Relaxed crystal structures

W15Mo16Mn (F-43m), relaxed in r2SCAN:
{"group": "F-43m", "cell": {"a": 12.618}, "sites": [["W", "4a", 0, 0, 0], ["W", "16e", 0.1248, 0.1248, 0.1248], ["W", "16e", 0.6257, 0.6257, 0.6257], ["W", "24g", 0.5002, 0.25, 0.25], ["Mo", "4c", 0.25, 0.25, 0.25], ["Mo", "4d", 0.75, 0.75, 0.75], ["Mo", "16e", 0.3745, 0.3745, 0.3745], ["Mo", "16e", 0.8753, 0.8753, 0.8753], ["Mo", "24f", 0.2521, 0, 0], ["Mn", "4b", 0.5, 0.5, 0.5]]}

W15Mo16Fe (F-43m), relaxed in r2SCAN:
{"group": "F-43m", "cell": {"a": 12.611}, "sites": [["W", "4a", 0, 0, 0], ["W", "16e", 0.125, 0.125, 0.125], ["W", "16e", 0.6248, 0.6248, 0.6248], ["W", "24g", 0.5001, 0.25, 0.25], ["Mo", "4c", 0.25, 0.25, 0.25], ["Mo", "4d", 0.75, 0.75, 0.75], ["Mo", "16e", 0.3753, 0.3753, 0.3753], ["Mo", "16e", 0.875, 0.875, 0.875], ["Mo", "24f", 0.2519, 0, 0], ["Fe", "4b", 0.5, 0.5, 0.5]]}

W15Mo16Fe (F-43m), relaxed in PBEsol:
{"group": "F-43m", "cell": {"a": 12.537}, "sites": [["W", "4a", 0, 0, 0], ["W", "16e", 0.125, 0.125, 0.125], ["W", "16e", 0.6243, 0.6243, 0.6243], ["W", "24g", 0.5002, 0.25, 0.25], ["Mo", "4c", 0.25, 0.25, 0.25], ["Mo", "4d", 0.75, 0.75, 0.75], ["Mo", "16e", 0.3755, 0.3755, 0.3755], ["Mo", "16e", 0.8749, 0.8749, 0.8749], ["Mo", "24f", 0.2521, 0, 0], ["Fe", "4b", 0.5, 0.5, 0.5]]}

W15Mo16Bi (F-43m), relaxed in r2SCAN:
{"group": "F-43m", "cell": {"a": 12.694}, "sites": [["W", "4a", 0, 0, 0], ["W", "16e", 0.1243, 0.1243, 0.1243], ["W", "16e", 0.6294, 0.6294, 0.6294], ["W", "24g", 0, 0.25, 0.25], ["Mo", "4c", 0.25, 0.25, 0.25], ["Mo", "4d", 0.75, 0.75, 0.75], ["Mo", "16e", 0.3712, 0.3712, 0.3712], ["Mo", "16e", 0.8761, 0.8761, 0.8761], ["Mo", "24f", 0.2483, 0, 0], ["Bi", "4b", 0.5, 0.5, 0.5]]}

W15Mo16Pd (F-43m), relaxed in r2SCAN:
{"group": "F-43m", "cell": {"a": 12.629}, "sites": [["W", "4a", 0, 0, 0], ["W", "16e", 0.1245, 0.1245, 0.1245], ["W", "16e", 0.6269, 0.6269, 0.6269], ["W", "24g", 0.5003, 0.25, 0.25], ["Mo", "4c", 0.25, 0.25, 0.25], ["Mo", "4d", 0.75, 0.75, 0.75], ["Mo", "16e", 0.3728, 0.3728, 0.3728], ["Mo", "16e", 0.8753, 0.8753, 0.8753], ["Mo", "24f", 0.2533, 0, 0], ["Pd", "4b", 0.5, 0.5, 0.5]]}

W15Mo16Rh (F-43m), relaxed in r2SCAN:
{"group": "F-43m", "cell": {"a": 12.619}, "sites": [["W", "4a", 0, 0, 0], ["W", "16e", 0.1247, 0.1247, 0.1247], ["W", "16e", 0.6261, 0.6261, 0.6261], ["W", "24g", 0.5003, 0.25, 0.25], ["Mo", "4c", 0.25, 0.25, 0.25], ["Mo", "4d", 0.75, 0.75, 0.75], ["Mo", "16e", 0.3731, 0.3731, 0.3731], ["Mo", "16e", 0.8749, 0.8749, 0.8749], ["Mo", "24f", 0.2534, 0, 0], ["Rh", "4b", 0.5, 0.5, 0.5]]}

W15Mo16Cr (F-43m), relaxed in r2SCAN:
{"group": "F-43m", "cell": {"a": 12.601}, "sites": [["W", "4a", 0, 0, 0], ["W", "16e", 0.1252, 0.1252, 0.1252], ["W", "16e", 0.6237, 0.6237, 0.6237], ["W", "24g", 0.5001, 0.25, 0.25], ["Mo", "4c", 0.25, 0.25, 0.25], ["Mo", "4d", 0.75, 0.75, 0.75], ["Mo", "16e", 0.3762, 0.3762, 0.3762], ["Mo", "16e", 0.8748, 0.8748, 0.8748], ["Mo", "24f", 0.2513, 0, 0], ["Cr", "4b", 0.5, 0.5, 0.5]]}
